Relaxed point defects in WRu15Si16 (Fm-3m)

Each is one defect in a periodic cell, named by the atoms that it adds and removes. Nearby atoms may have rearranged, and its site needn't be the most stable one. Unless it was free, the lattice is the bulk crystal's, which may come from another functional.

Ru in place of one W atom (Ru31Si32W), relaxed in r2SCAN:
64
Lattice="5.8267 -5.8267 -5.8267 5.8267 5.8267 -5.8267 5.8267 5.8267 5.8267" pbc="T T T"
Ru 8.729 0 -8.729
Si 7.278 -1.456 -7.278
Si 7.278 1.456 -7.278
Si 10.202 1.452 -7.283
Ru 5.827 -2.857 -5.827
Ru 5.827 0 -5.827
Ru 8.74 0 -5.827
Ru 5.827 2.857 -5.827
Ru 8.751 2.902 -5.827
Ru 11.653 2.913 -5.827
Si 4.37 -4.37 -4.37
Si 4.375 -1.456 -4.375
Si 7.278 -1.456 -4.375
Si 4.375 1.456 -4.375
Si 7.278 1.456 -4.375
Si 10.202 1.452 -4.37
Si 4.37 4.37 -4.37
Si 7.283 4.37 -4.37
Si 10.197 4.375 -4.375
Si 13.11 4.375 -4.375
Ru 2.913 -2.913 -2.913
Ru 5.827 -2.902 -2.902
Ru 2.925 0 -2.925
Ru 5.827 0 -2.913
Ru 8.729 0 -2.925
Ru 2.913 2.913 -2.913
Ru 5.827 2.902 -2.902
Ru 8.74 2.913 -2.913
Ru 11.653 2.925 -2.925
Ru 5.827 5.827 -2.857
Ru 8.751 5.827 -2.902
Ru 11.653 5.827 -2.913
Si 1.457 -1.457 -1.457
Si 4.37 -1.452 -1.452
Si 7.283 -1.452 -1.452
Si 1.457 1.457 -1.457
Si 4.37 1.452 -1.452
Si 7.283 1.452 -1.452
Si 10.197 1.457 -1.457
Si 4.375 4.375 -1.456
Si 7.278 4.375 -1.456
Si 10.202 4.37 -1.452
Si 7.278 7.278 -1.456
Si 10.202 7.283 -1.452
W 0 0 0
Ru 2.969 0 0
Ru 5.827 0 0
Ru 8.684 0 0
Ru 2.925 2.925 0
Ru 5.827 2.913 0
Ru 8.729 2.925 0
Ru 5.827 5.827 0
Ru 8.74 5.827 0
Ru 8.729 8.729 0
Si 1.457 1.457 1.457
Si 4.37 1.452 1.452
Si 7.283 1.452 1.452
Si 4.375 4.375 1.456
Si 7.278 4.375 1.456
Si 7.278 7.278 1.456
Ru 2.913 2.913 2.913
Ru 5.827 2.902 2.902
Ru 5.827 5.827 2.857
Si 4.37 4.37 4.37

One W vacancy (Ru30Si32W), relaxed in r2SCAN:
63
Lattice="5.8267 -5.8267 -5.8267 5.8267 5.8267 -5.8267 5.8267 5.8267 5.8267" pbc="T T T"
Si 10.181 1.456 -10.176
Ru 8.731 0.007 -8.726
Si 7.291 -1.455 -7.285
Si 10.194 -1.441 -7.281
Si 10.209 1.444 -7.29
Si 7.224 1.525 -7.218
Si 7.211 4.282 -7.205
W 5.831 -5.816 -5.825
Ru 5.831 -2.856 -5.825
Ru 8.751 -2.9 -5.825
Ru 5.831 0.045 -5.825
Ru 8.738 0.004 -5.825
Ru 8.758 2.902 -5.825
Ru 11.657 2.913 -5.825
Ru 11.657 5.821 -5.825
Si 4.371 -1.455 -4.366
Si 7.291 -1.455 -4.365
Si 10.194 -1.441 -4.37
Si 10.209 1.444 -4.361
Si 4.438 1.525 -4.432
Si 7.223 1.525 -4.433
Si 4.451 4.282 -4.446
Si 7.211 4.282 -4.445
Si 10.202 4.386 -4.362
Si 13.113 4.386 -4.361
Si 10.193 7.27 -4.377
Si 13.122 7.271 -4.377
Si 7.307 7.283 -4.349
Ru 2.913 -2.906 -2.908
Ru 5.831 -2.9 -2.905
Ru 2.93 0.007 -2.925
Ru 5.831 0.004 -2.918
Ru 8.732 0.007 -2.924
Ru 2.921 2.921 -2.916
Ru 5.831 2.902 -2.898
Ru 8.74 2.921 -2.916
Ru 11.657 2.927 -2.919
Ru 5.831 5.828 -2.86
Ru 8.757 5.833 -2.899
Ru 11.657 5.831 -2.906
Si 4.375 -1.441 -1.463
Si 7.286 -1.441 -1.462
Si 1.481 1.456 -1.475
Si 10.181 1.456 -1.475
Si 7.295 4.386 -1.454
Si 10.198 4.372 -1.458
Si 7.279 7.271 -1.463
Si 4.366 1.444 -1.447
Si 7.295 1.444 -1.447
Si 10.265 7.352 -1.391
Si 10.277 10.11 -1.379
Ru 2.97 0.001 0.001
Ru 8.692 0.002 0.002
Ru 5.831 2.913 0.001
Ru 8.737 2.927 0.001
Ru 5.831 5.821 0.001
Ru 8.75 5.831 0.001
Ru 8.73 8.729 0.002
Si 7.295 4.386 1.457
Si 7.279 7.271 1.466
Ru 2.921 2.921 2.919
Ru 5.831 2.902 2.901
Ru 5.831 5.828 2.862
